Relaxed structures: Pm-3m RbCaF3(100) on Ia-3 Lu2O3(100)

5 cells of RbCaF3(100) on 1 of Lu2O3(100), with [02-1] along [001]; the film is strained by +3.2% and +3.2% in the plane and −0.9% along its normal. The learned potential PET-MAD placed the film on the substrate, for up to three pairs of terminations. DFT then relaxed up to 6 Å on each side of the interface, with the rest of the substrate held and the rest of the film rigid, and the same atoms of each slab alone.

The interface (Ca25F75Lu64O96Rb25), relaxed in r2SCAN+rVV10:
285
Lattice="10.2395 0 0 0 10.2395 0 0 0 57.6" pbc="T T F"
O 6.517 3.846 7.2
O 8.832 6.405 7.197
Lu 7.676 5.127 8.339
Lu 5.659 2.553 8.433
Lu 9.704 7.688 8.435
Lu 2.559 0.004 8.826
O 3.798 1.747 9.22
O 1.325 8.504 9.22
O 6.686 1.093 9.509
O 9.054 3.707 9.493
O 6.299 6.54 9.49
O 8.674 9.147 9.507
O 1.27 1.055 10
O 6.228 3.75 10.038
O 9.127 6.491 10.036
O 3.849 9.192 10.001
Lu 7.818 2.479 10.732
Lu 7.538 7.766 10.73
Lu 5.226 0.359 10.841
Lu 10.132 9.886 10.841
Lu 2.593 2.447 10.926
Lu 2.527 7.798 10.927
Lu 9.99 4.841 10.958
Lu 5.369 5.402 10.958
O 9.189 1.201 11.923
O 3.978 3.891 11.878
O 1.143 6.353 11.877
O 6.17 9.043 11.924
O 3.575 1.12 12.206
O 1.203 3.571 12.174
O 3.92 6.671 12.172
O 1.545 9.122 12.206
O 8.62 3.979 12.288
O 6.742 6.266 12.286
O 6.389 1.565 12.353
O 8.974 8.679 12.353
Lu 7.679 0.001 13.135
Lu 2.561 5.123 13.064
Lu 4.814 2.562 13.444
Lu 0.304 7.681 13.445
Lu 9.9 2.554 13.452
Lu 5.458 7.688 13.451
Lu 2.559 0 13.799
Lu 7.678 5.121 13.839
O 1.23 1.562 14.587
O 6.349 3.558 14.587
O 9.01 6.682 14.587
O 3.89 8.678 14.587
O 8.678 1.11 14.707
O 3.558 4.01 14.707
O 1.562 6.229 14.707
O 6.682 9.13 14.707
O 4.01 1.23 15.039
O 9.13 3.89 15.039
O 6.229 6.349 15.039
O 1.11 9.01 15.039
Lu 0 0.339 16.037
Lu 2.56 2.56 16.037
Lu 7.68 2.56 16.037
Lu 5.12 4.78 16.037
Lu 0 5.459 16.037
Lu 2.56 7.68 16.037
Lu 7.68 7.68 16.037
Lu 5.12 9.9 16.037
O 6.229 1.23 17.035
O 1.11 3.89 17.035
O 4.01 6.349 17.035
O 9.13 9.01 17.035
O 1.562 1.11 17.367
O 6.682 4.01 17.367
O 8.678 6.229 17.367
O 3.558 9.13 17.367
O 9.01 1.562 17.488
O 3.89 3.558 17.488
O 1.23 6.682 17.488
O 6.349 8.678 17.488
Lu 7.68 0 18.258
Lu 2.56 5.12 18.258
Lu 0.339 2.56 18.597
Lu 5.459 2.56 18.597
Lu 4.78 7.68 18.597
Lu 9.9 7.68 18.597
Lu 2.56 0 18.937
Lu 7.68 5.12 18.937
O 3.89 1.562 19.707
O 9.01 3.558 19.707
O 6.349 6.682 19.707
O 1.23 8.678 19.707
O 6.682 1.11 19.827
O 1.562 4.01 19.827
O 3.558 6.229 19.827
O 8.678 9.13 19.827
O 1.11 1.23 20.159
O 6.229 3.89 20.159
O 9.13 6.349 20.159
O 4.01 9.01 20.159
Lu 5.12 0.339 21.157
Lu 2.56 2.56 21.157
Lu 7.68 2.56 21.157
Lu 0 4.78 21.157
Lu 5.12 5.459 21.157
Lu 2.56 7.68 21.157
Lu 7.68 7.68 21.157
Lu 0 9.9 21.157
O 9.13 1.23 22.155
O 4.01 3.89 22.155
O 1.11 6.349 22.155
O 6.229 9.01 22.155
O 3.558 1.11 22.487
O 8.678 4.01 22.487
O 6.682 6.229 22.487
O 1.562 9.13 22.487
O 6.349 1.562 22.607
O 1.23 3.558 22.607
O 3.89 6.682 22.607
O 9.01 8.678 22.607
Lu 2.559 5.12 23.323
Lu 7.679 0 23.359
Lu 4.781 2.55 23.725
Lu 9.919 2.56 23.73
Lu 0.337 7.689 23.725
Lu 5.44 7.68 23.73
Lu 2.559 0.001 24.058
Lu 7.679 5.121 24.125
O 1.242 1.56 24.814
O 3.876 8.68 24.813
O 8.685 1.097 24.949
O 3.516 3.995 24.87
O 1.601 6.243 24.871
O 6.326 3.577 24.99
O 9.03 6.667 24.993
O 6.673 9.143 24.95
O 4.052 1.208 25.24
O 1.065 9.032 25.24
O 9.084 3.872 25.3
O 6.274 6.37 25.302
Lu 7.713 2.396 26.236
Lu 4.896 4.844 26.183
Lu 0.219 5.398 26.186
Lu 7.644 7.847 26.241
Lu 0.068 0.341 26.325
Lu 2.648 2.508 26.343
Lu 2.47 7.731 26.341
Lu 5.048 9.899 26.324
O 6.357 1.095 27.234
O 1.155 3.819 27.177
O 3.964 6.423 27.176
O 8.998 9.149 27.241
O 1.6 1.097 27.58
O 3.987 3.638 27.599
O 1.131 6.605 27.598
O 3.513 9.146 27.577
O 8.996 1.708 27.833
O 6.358 8.538 27.836
Lu 7.675 0.007 28.428
Lu 2.558 5.12 28.516
Lu 0.64 2.394 28.824
Lu 4.471 7.851 28.825
O 1.89 3.641 29.863
O 3.218 6.606 29.858
Rb 4.371 1.987 29.998
Rb 0.741 8.258 29.974
F 7.651 0.045 30.505
F 0.422 1.257 30.582
F 4.679 8.99 30.585
F 5.999 4.208 30.738
F 9.339 6.05 30.725
Rb 8.548 3.283 31.184
Rb 6.782 6.958 31.169
Rb 2.54 5.138 31.916
Ca 1.415 1.936 32.701
F 3.638 2.859 32.728
F 1.446 7.423 32.718
Ca 3.674 8.341 32.708
F 2.548 0.022 32.808
Ca 7.659 0.019 32.856
F 6.734 2.104 32.928
Ca 5.625 4.07 32.903
Ca 9.7 6.208 32.895
F 8.578 8.168 32.898
F 0.321 4.021 32.96
F 4.767 6.259 32.956
F 9.611 1.117 33.15
F 7.664 5.137 33.158
F 5.702 9.182 33.172
F 7.688 0.004 35.033
Rb 4.516 1.055 34.958
F 1.589 2.077 34.951
F 5.328 4.069 35.046
F 9.986 6.225 35.042
F 3.487 8.187 34.953
Rb 0.554 9.235 34.963
Rb 8.767 2.994 35.103
Rb 6.572 7.287 35.103
Rb 2.547 5.148 35.357
F 2.545 0.021 37.2
Ca 7.664 0.021 37.2
F 9.712 1.044 37.2
Ca 1.521 2.068 37.2
F 6.64 2.068 37.2
F 3.569 3.092 37.2
F 0.497 4.116 37.2
Ca 5.617 4.116 37.2
F 7.664 5.14 37.2
F 4.593 6.164 37.2
Ca 9.712 6.164 37.2
F 1.521 7.188 37.2
Ca 3.569 8.212 37.2
F 8.688 8.212 37.2
F 5.617 9.236 37.2
F 7.664 0.021 39.398
Rb 4.593 1.044 39.398
F 1.521 2.068 39.398
Rb 8.688 3.092 39.398
F 5.617 4.116 39.398
Rb 2.545 5.14 39.398
F 9.712 6.164 39.398
Rb 6.64 7.188 39.398
F 3.569 8.212 39.398
Rb 0.497 9.236 39.398
F 2.545 0.021 41.597
Ca 7.664 0.021 41.597
F 9.712 1.044 41.597
Ca 1.521 2.068 41.597
F 6.64 2.068 41.597
F 3.569 3.092 41.597
F 0.497 4.116 41.597
Ca 5.617 4.116 41.597
F 7.664 5.14 41.597
F 4.593 6.164 41.597
Ca 9.712 6.164 41.597
F 1.521 7.188 41.597
Ca 3.569 8.212 41.597
F 8.688 8.212 41.597
F 5.617 9.236 41.597
F 7.664 0.021 43.795
Rb 4.593 1.044 43.795
F 1.521 2.068 43.795
Rb 8.688 3.092 43.795
F 5.617 4.116 43.795
Rb 2.545 5.14 43.795
F 9.712 6.164 43.795
Rb 6.64 7.188 43.795
F 3.569 8.212 43.795
Rb 0.497 9.236 43.795
F 2.545 0.021 45.994
Ca 7.664 0.021 45.994
F 9.712 1.044 45.994
Ca 1.521 2.068 45.994
F 6.64 2.068 45.994
F 3.569 3.092 45.994
F 0.497 4.116 45.994
Ca 5.617 4.116 45.994
F 7.664 5.14 45.994
F 4.593 6.164 45.994
Ca 9.712 6.164 45.994
F 1.521 7.188 45.994
Ca 3.569 8.212 45.994
F 8.688 8.212 45.994
F 5.617 9.236 45.994
F 7.669 0.019 48.195
Rb 4.593 1.043 48.218
F 1.525 2.067 48.195
Rb 8.688 3.091 48.218
F 5.621 4.115 48.195
Rb 2.545 5.139 48.218
F 9.717 6.163 48.195
Rb 6.641 7.187 48.218
F 3.573 8.211 48.195
Rb 0.497 9.235 48.218
F 2.544 0.016 50.324
Ca 7.666 0.017 50.327
F 9.714 1.042 50.315
Ca 1.523 2.065 50.327
F 6.639 2.064 50.324
F 3.571 3.09 50.315
F 0.496 4.112 50.324
Ca 5.619 4.113 50.327
F 7.667 5.138 50.315
F 4.591 6.16 50.324
Ca 9.714 6.161 50.327
F 1.523 7.186 50.315
Ca 3.571 8.209 50.327
F 8.687 8.207 50.324
F 5.619 9.234 50.315
